Relaxed structures from a DFT study of Fe on Hf's site in HfZrO4 (Pc)

They can include metastable forms and reference structures, such as a clean host or a free molecule. Learned potentials proposed many of the starting structures, and made any amorphous part.

A periodic cell (FeHf23O96Zr24, charge -2, net moment 4 μB), relaxed in r2SCAN:
144
Lattice="-5.2808 -10.1022 5.078 -5.2348 5.0511 -10.1561 5.2962 -5.0511 -10.1561" pbc="T T T"
Zr -0.113 -1.238 -17.708
O -1.457 -4.97 -16.57
O -1.369 0.225 -16.479
O -0.709 -2.171 -15.977
Hf -2.407 -6.207 -15.232
Hf -2.381 -1.203 -15.24
Fe 0.268 -3.793 -15.109
O -3.826 -5.253 -13.971
O -1.218 -4.852 -13.97
O -3.806 -0.189 -13.975
O -1.165 0.194 -13.966
O -4.543 -7.931 -13.407
O -1.9 -7.225 -13.411
O -4.536 -2.891 -13.416
O -1.919 -2.142 -13.387
O 0.732 -2.897 -13.279
Zr -2.75 -8.916 -12.69
Zr -5.379 -6.227 -12.688
Zr -0.121 -6.186 -12.739
Zr -2.732 -3.885 -12.723
Zr 2.487 -3.885 -12.701
Zr -0.12 -1.196 -12.684
Zr -2.75 1.171 -12.708
O -4.018 -10.253 -11.413
O -1.382 -9.916 -11.412
O -3.997 -5.231 -11.413
O 1.254 -5.249 -11.39
O 3.891 -4.863 -11.41
O -1.364 -4.85 -11.412
O -4.003 -0.194 -11.427
O -1.38 0.196 -11.407
O -3.322 -7.897 -10.854
O -5.944 -7.224 -10.851
O -0.689 -7.236 -10.859
O -5.946 -2.19 -10.88
O -3.317 2.192 -10.89
O -3.308 -2.862 -10.846
O 1.966 -2.882 -10.809
O -0.679 -2.173 -10.826
Hf -2.445 -11.29 -10.163
Hf -5.067 -8.924 -10.155
Hf 0.201 -8.918 -10.156
Hf -2.416 -6.219 -10.158
Hf 2.842 -6.225 -10.152
Hf 0.21 -3.874 -10.153
Hf -5.058 1.17 -10.174
Hf -5.048 -3.859 -10.143
Hf -2.43 -1.168 -10.146
O -3.82 -10.297 -8.888
O -1.181 -9.9 -8.88
O -3.81 -5.239 -8.885
O 1.451 -5.243 -8.882
O -6.438 -4.867 -8.887
O -1.179 -4.857 -8.887
O 4.088 -4.874 -8.875
O -3.824 -0.18 -8.905
O -6.439 0.195 -8.913
O -1.178 0.182 -8.885
O 3.332 -7.228 -8.35
O -7.178 -2.187 -8.366
O -4.547 2.184 -8.396
O -1.926 -12.274 -8.344
O -4.557 -7.939 -8.326
O 0.696 -7.935 -8.337
O -7.184 -7.22 -8.339
O -1.931 -7.211 -8.329
O -4.557 -2.878 -8.317
O 0.706 -2.889 -8.317
O -1.928 -2.159 -8.319
Zr -0.146 -11.288 -7.616
Zr -2.771 -8.924 -7.616
Zr 2.505 -8.933 -7.603
Zr -5.402 -6.233 -7.612
Zr -0.132 -6.233 -7.617
Zr -8.028 -3.855 -7.605
Zr -2.777 -3.857 -7.604
Zr 2.502 -3.875 -7.614
Zr -0.139 -1.179 -7.606
Zr -5.39 -1.134 -7.564
Zr -2.808 1.187 -7.576
O -3.96 -0.236 -6.35
O -4.026 -10.295 -6.327
O 1.192 -10.284 -6.332
O -1.412 -9.918 -6.33
O -9.298 -5.246 -6.332
O -4.027 -5.247 -6.331
O 1.242 -5.24 -6.339
O -6.664 -4.875 -6.331
O -1.392 -4.864 -6.34
O -1.363 0.213 -6.33
O -3.329 2.257 -5.867
O -0.704 -12.295 -5.776
O -3.337 -7.915 -5.78
O 1.911 -7.921 -5.778
O -5.962 -7.245 -5.786
O -0.711 -7.241 -5.79
O -8.608 -2.859 -5.791
O -3.32 -2.888 -5.754
O 1.932 -2.854 -5.78
O -5.968 -2.215 -5.773
O -0.707 -2.184 -5.786
Hf 0.189 -13.992 -5.066
Hf -2.445 -11.286 -5.068
Hf -5.084 -8.934 -5.071
Hf 0.175 -8.93 -5.079
Hf -7.714 -6.235 -5.067
Hf -2.446 -6.223 -5.082
Hf -5.075 -3.877 -5.063
Hf 0.189 -3.872 -5.084
Hf -2.474 -1.141 -5.087
O -3.829 -10.295 -3.805
O -1.205 -9.911 -3.805
O -3.825 -5.254 -3.805
O -9.073 -5.224 -3.812
O -6.454 -4.867 -3.807
O -1.196 -4.864 -3.823
O -3.811 -0.258 -3.75
O -1.198 0.189 -3.816
O -4.564 -7.941 -3.254
O -7.184 -7.227 -3.269
O -1.931 -7.222 -3.268
O 0.701 -2.883 -3.267
O -1.926 -2.178 -3.255
O -1.936 -12.261 -3.237
O -4.58 -2.9 -3.24
Zr -0.144 -6.233 -2.553
Zr -2.78 -8.919 -2.535
Zr -5.417 -6.238 -2.531
Zr -2.79 -3.858 -2.538
Zr -0.158 -1.183 -2.541
O -4.027 -10.292 -1.254
O -1.399 -9.905 -1.253
O -4.04 -5.238 -1.253
O -1.403 -4.868 -1.275
O -3.346 -7.91 -0.713
O -5.962 -7.227 -0.692
O -3.345 -2.868 -0.698
O -0.724 -2.196 -0.726
Hf -2.454 -11.27 0.003
Hf -5.089 -8.926 0.001
Hf -2.448 -6.222 0.004
O -3.838 -10.285 1.269
O -3.842 -5.248 1.271
O -4.588 -7.937 1.824
